Relaxed structures from a DFT study of the aqueous cleavage of the Ti-N bond of Ti(OOH)(OH)2-NHTi(OH)3 (a cluster model of titanium nitride in peroxide) by HCl; 3 further explicit waters, its parts already together

They can include metastable forms and fragments. Learned potentials proposed many of the starting structures.

The reactants' complex (1 Cl, 14 H, 1 N, 10 O and 2 Ti atoms, singlet), relaxed in B3LYP-D4 in a continuum of water:
28
pbc="F F F"
O -2.226 1.425 1.894
O -0.967 1.218 2.604
Ti -0.632 0.799 0.789
O -1.271 -0.667 -0.025
O -0.269 2.172 -0.296
N 1.29 0.173 1.33
Ti 2.698 -0.315 -0.086
O 2.016 -1.724 -0.947
O 2.829 1.133 -1.114
O 4.238 -0.776 0.748
Cl -2.835 -2.93 1.187
O -0.114 -1.078 -2.467
O -3.701 -0.427 2.74
O 0.706 1.508 -2.725
H -2.859 0.654 2.229
H -1.775 -1.442 0.369
H -0.001 2.045 -1.247
H 1.696 0.917 1.914
H 1.272 -1.596 -1.6
H 2.144 1.344 -1.807
H 4.971 -0.162 0.924
H 1.183 -0.637 1.956
H -0.576 -1.665 -3.084
H -0.692 -0.991 -1.67
H -4.637 -0.252 2.549
H -3.482 -1.267 2.253
H 0.366 0.587 -2.839
H 0.626 1.954 -3.582

The products' complex (1 Cl, 14 H, 1 N, 10 O and 2 Ti atoms, singlet), relaxed in B3LYP-D4 in a continuum of water:
28
pbc="F F F"
O 1.037 -1.096 2.989
O -0.335 -0.618 2.907
Ti 0.716 0.919 3.227
O -0.238 2.092 2.313
O 0.645 1.315 4.988
N 1.424 1.359 -0.635
Ti 0.738 -0.658 -0.799
O 1.5 -1.668 0.605
O 1.247 -1.214 -2.276
O -1.095 -0.592 -0.725
Cl 2.906 1.382 2.549
O -1.888 1.803 0.306
O -2.579 -1.404 -2.843
O -0.362 -1.95 -4.354
H 1.27 -1.376 1.999
H 0.638 2.013 -0.552
H 0.111 2.021 5.388
H 1.982 1.657 -1.441
H 2.186 -2.34 0.467
H -3.076 -0.689 -3.269
H -0.231 -2.894 -4.528
H -2.805 1.742 0.615
H 2.006 1.493 0.203
H -1.676 0.911 -0.073
H -1.673 -0.858 -1.491
H -1.845 -1.621 -3.473
H -0.883 2 1.539
H 0.281 -1.727 -3.635

An intermediate (1 Cl, 14 H, 1 N, 10 O and 2 Ti atoms, singlet), relaxed in B3LYP-D4 in a continuum of water:
28
pbc="F F F"
O 2.315 0.903 -1.161
O 1.584 -0.348 -1.09
Ti -0.084 0.068 -1.941
O 1.076 -0.348 -3.758
O -0.998 -1.295 -1.777
N -0.759 1.229 -0.288
Ti -0.155 0.827 1.664
O 1.5 1.601 1.272
O 0.35 -0.84 2.077
O -0.651 1.911 3.043
Cl -1.183 1.597 -3.404
O -2.587 -2.063 0.281
O 2.532 -1.854 0.93
O -2.236 0.118 1.728
H 2.133 1.271 -0.247
H 1.646 -1.134 -3.721
H -1.782 1.252 -0.337
H -0.453 2.188 -0.489
H 1.694 2.518 1.521
H 1.205 -1.246 1.749
H -0.919 1.599 3.922
H 3.361 -1.466 1.252
H -3.49 -2.174 -0.053
H -2.04 -1.838 -0.513
H 2.298 -1.335 0.12
H 0.621 -0.377 -4.616
H -2.42 -0.723 1.21
H -2.56 -0.039 2.629

A reactant or product on its own (1 Cl, 3 H, 4 O and 1 Ti atoms, singlet), relaxed in B3LYP-D4 in a continuum of water:
9
pbc="F F F"
O -1.669 -0.424 -0.318
O -0.769 -0.873 -1.373
Ti 0.421 -0.171 -0.09
O 0.393 1.553 0.397
O 0.692 -1.299 1.284
Cl 2.244 -0.394 -1.446
H -2.12 0.362 -0.694
H -0.166 2.277 0.065
H 0.975 -1.031 2.175
